Relaxed surfaces of AcIn7Cu8O16 (P2/m)

Miller indices refer to the conventional cell with roughly a = 5.9 Å, b = 13.5 Å, c = 6.1 Å, beta = 108.8°. A slab's termination, or an adsorbate's site, needn't be the most stable one. Unless it was free, the lattice is the bulk crystal's, which may come from another functional.

A (100) slab (2 Ac, 16 Cu, 14 In and 32 O atoms), relaxed in r2SCAN with the first 32 atoms held:
64
Lattice="6.0913 0 0 0 13.6072 0 0 0 25.348" pbc="T T F"
O 0.384 3.493 10.726
O 0.377 6.804 10.733
O 0.384 10.114 10.726
O 0.333 0 11.016
Cu 2.112 0 11.32
In 5.158 1.824 11.32
Cu 2.112 3.519 11.32
In 5.158 5.147 11.32
Cu 2.112 6.804 11.32
In 5.158 8.46 11.32
Cu 2.112 10.089 11.32
In 5.158 11.784 11.32
O 3.891 0 11.624
O 3.84 3.493 11.914
O 3.847 6.804 11.906
O 3.84 10.114 11.914
O 5.577 1.985 13.434
O 5.577 11.622 13.434
O 5.537 5.177 13.489
O 5.537 8.43 13.489
Ac 4.224 0 14.087
Cu 1.179 2.071 14.087
In 4.224 3.551 14.087
Cu 1.179 5.165 14.087
In 4.224 6.804 14.087
Cu 1.179 8.442 14.087
In 4.224 10.056 14.087
Cu 1.179 11.536 14.087
O 2.871 1.985 14.74
O 2.911 5.177 14.685
O 2.911 8.43 14.685
O 2.871 11.622 14.74
O 1.368 2.012 7.988
O 1.28 5.196 7.996
O 1.28 8.412 7.996
O 1.368 11.595 7.988
Ac 0.19 0 8.448
Cu 3.053 2.11 8.637
In 0.139 3.567 8.625
Cu 3.001 5.184 8.626
In 0.114 6.804 8.617
Cu 3.001 8.423 8.626
In 0.139 10.041 8.625
Cu 3.053 11.497 8.637
O 4.785 5.177 9.101
O 4.785 8.43 9.101
O 4.798 1.966 9.152
O 4.798 11.642 9.152
O 4.57 3.465 16.344
O 4.602 6.804 16.317
O 4.57 10.142 16.344
O 4.414 0 16.639
Cu 0.258 3.483 16.814
In 3.168 5.124 16.805
Cu 0.301 6.804 16.767
In 3.168 8.483 16.805
Cu 0.258 10.124 16.814
Cu 0.116 0 16.926
In 3.04 1.754 16.858
In 3.04 11.854 16.858
O 1.887 0 17.241
O 1.992 3.467 17.433
O 2.035 6.804 17.375
O 1.992 10.14 17.433

A (14-1) slab (4 Ac, 32 Cu, 28 In and 64 O atoms), relaxed in r2SCAN with the first 64 atoms held:
128
Lattice="6.962 0 0 0.8593 23.6699 0 0 0 25.7065" pbc="T T F"
O 7.519 21.325 10.683
O 4.802 1.006 10.754
O 3.804 15.581 10.817
O 2.165 18.529 10.805
O 7.07 9.749 10.939
O 5.43 12.672 10.873
O 1.735 6.799 10.954
O 3.394 3.899 11.148
Cu 5.973 20.498 11.158
In 4.125 17.667 11.339
Cu 2.278 14.758 11.41
In 5.759 14.768 11.425
Cu 0.645 17.685 11.366
In 2.492 20.641 11.361
Ac 0 0 11.461
Cu 3.481 0 11.461
In 2.063 8.902 11.498
Cu 5.544 8.912 11.513
In 0.43 11.835 11.461
Cu 3.911 11.835 11.461
In 5.329 3.029 11.562
In 3.696 6.003 11.584
Cu 7.177 5.985 11.557
Cu 1.848 3.172 11.765
O 4.427 19.771 11.775
O 2.392 10.998 12.05
O 0.751 13.921 11.984
O 6.086 16.871 11.969
O 5.656 5.141 12.118
O 4.017 8.089 12.106
O 0.302 2.345 12.239
O 3.019 22.663 12.169
O 3.824 17.363 13.467
O 1.966 20.714 13.538
O 7.07 11.619 13.601
O 5.431 14.567 13.588
O 5.001 2.837 13.737
O 3.374 5.787 13.723
O 1.734 8.71 13.657
Cu 2.278 16.536 13.942
O 7.519 23.607 13.931
Cu 3.911 13.723 14.149
In 7.392 13.705 14.123
In 5.759 16.679 14.145
In 3.696 7.873 14.245
Cu 7.177 7.873 14.245
In 2.063 10.806 14.209
Cu 5.544 10.796 14.194
Ac 4.125 19.708 14.245
Cu 7.606 19.708 14.245
Cu 3.481 2.023 14.341
In 5.329 4.94 14.281
Cu 1.848 4.95 14.296
In 2.492 22.737 14.345
In 6.962 2.041 14.367
Cu 5.973 22.88 14.548
O 0.732 15.809 14.559
O 5.658 7.036 14.833
O 4.017 9.959 14.767
O 2.39 12.909 14.753
O 1.961 1.179 14.902
O 0.322 4.127 14.889
O 6.285 18.702 14.952
O 4.427 22.053 15.023
O 3.476 1.598 7.938
O 7.536 19.494 8.013
O 3.823 13.687 8.138
O 2.189 16.598 8.127
O 1.526 5.101 8.178
O 5.437 10.799 8.201
O 5.873 22.438 8.18
O 7.019 7.931 8.252
Cu 1.948 0.747 8.444
Ac 3.543 3.917 8.594
In 7.705 21.509 8.572
In 5.24 0.816 8.66
In 3.998 15.693 8.701
Cu 0.673 15.779 8.743
In 2.365 18.614 8.683
Cu 6.018 18.684 8.662
Cu 4.352 21.604 8.7
Cu 7.106 4.13 8.83
In 7.243 9.916 8.815
Cu 3.924 9.977 8.832
In 5.626 12.8 8.761
Cu 2.31 12.871 8.776
O 0.317 0.029 8.878
In 1.864 7.033 8.852
Cu 5.48 7.17 8.897
O 4.44 17.839 9.128
O 2.782 20.771 9.123
O 0.736 12.03 9.248
O 6.065 14.933 9.205
O 2.345 9.137 9.294
O 5.78 3.011 9.364
O 3.932 6.315 9.37
O 7.155 13.393 16.336
O 5.307 16.697 16.343
O 1.781 10.571 16.412
O 5.022 4.775 16.502
O 3.39 7.678 16.458
O 6.648 1.869 16.578
O 2.203 22.607 16.584
Cu 5.607 12.538 16.81
O 3.808 19.679 16.828
Cu 1.816 6.837 16.93
In 5.461 6.908 16.945
Cu 7.164 9.731 16.875
In 3.844 9.792 16.891
In 2.261 12.675 16.854
Cu 3.981 15.578 16.877
Cu 5.07 1.024 17.045
In 1.76 1.094 17.023
Cu 3.452 3.929 16.963
In 7.089 4.015 17.006
In 5.848 18.892 17.046
Cu 7.595 21.774 17.006
Ac 0.582 15.791 17.112
In 4.242 21.868 17.134
Cu 2.178 18.961 17.263
O 5.651 8.909 17.506
O 4.068 11.777 17.454
O 2.6 14.607 17.528
O 6.073 20.94 17.527
O 1.936 3.11 17.579
O 0.303 6.021 17.569
O 3.551 0.214 17.694
O 7.612 18.11 17.769

A (010) slab (1 Ac, 8 Cu, 7 In and 16 O atoms), relaxed in r2SCAN with the first 16 atoms held:
32
Lattice="5.8405 0 0 -1.9473 5.7716 0 0 0 27.5836" pbc="T T F"
In 2.92 0 11.224
Cu -0.974 2.886 11.242
O 4.854 1.053 11.254
O -0.961 4.718 11.254
In 0 0 12.88
O 1.946 1.054 12.88
Cu 1.947 2.886 12.88
O 1.948 4.717 12.88
In 2.92 0 14.536
O 4.854 1.053 14.506
Cu -0.974 2.886 14.518
O -0.961 4.718 14.506
In 0 0 16.133
O 1.936 1.059 16.191
Cu 1.947 2.886 16.165
O 1.957 4.713 16.191
O 4.666 1.062 7.99
O -0.772 4.709 7.99
In 2.92 0 8.088
Cu -0.974 2.886 8.084
In 0 0 9.521
O 1.892 1.076 9.626
O 2.001 4.696 9.626
Cu 1.947 2.886 9.692
Cu -0.974 2.886 17.734
In 2.92 0 17.841
O 4.874 1.068 17.788
O -0.981 4.703 17.788
Cu 1.947 2.886 19.3
O 2.026 1.113 19.408
O 1.868 4.658 19.408
Ac 0 0 19.724
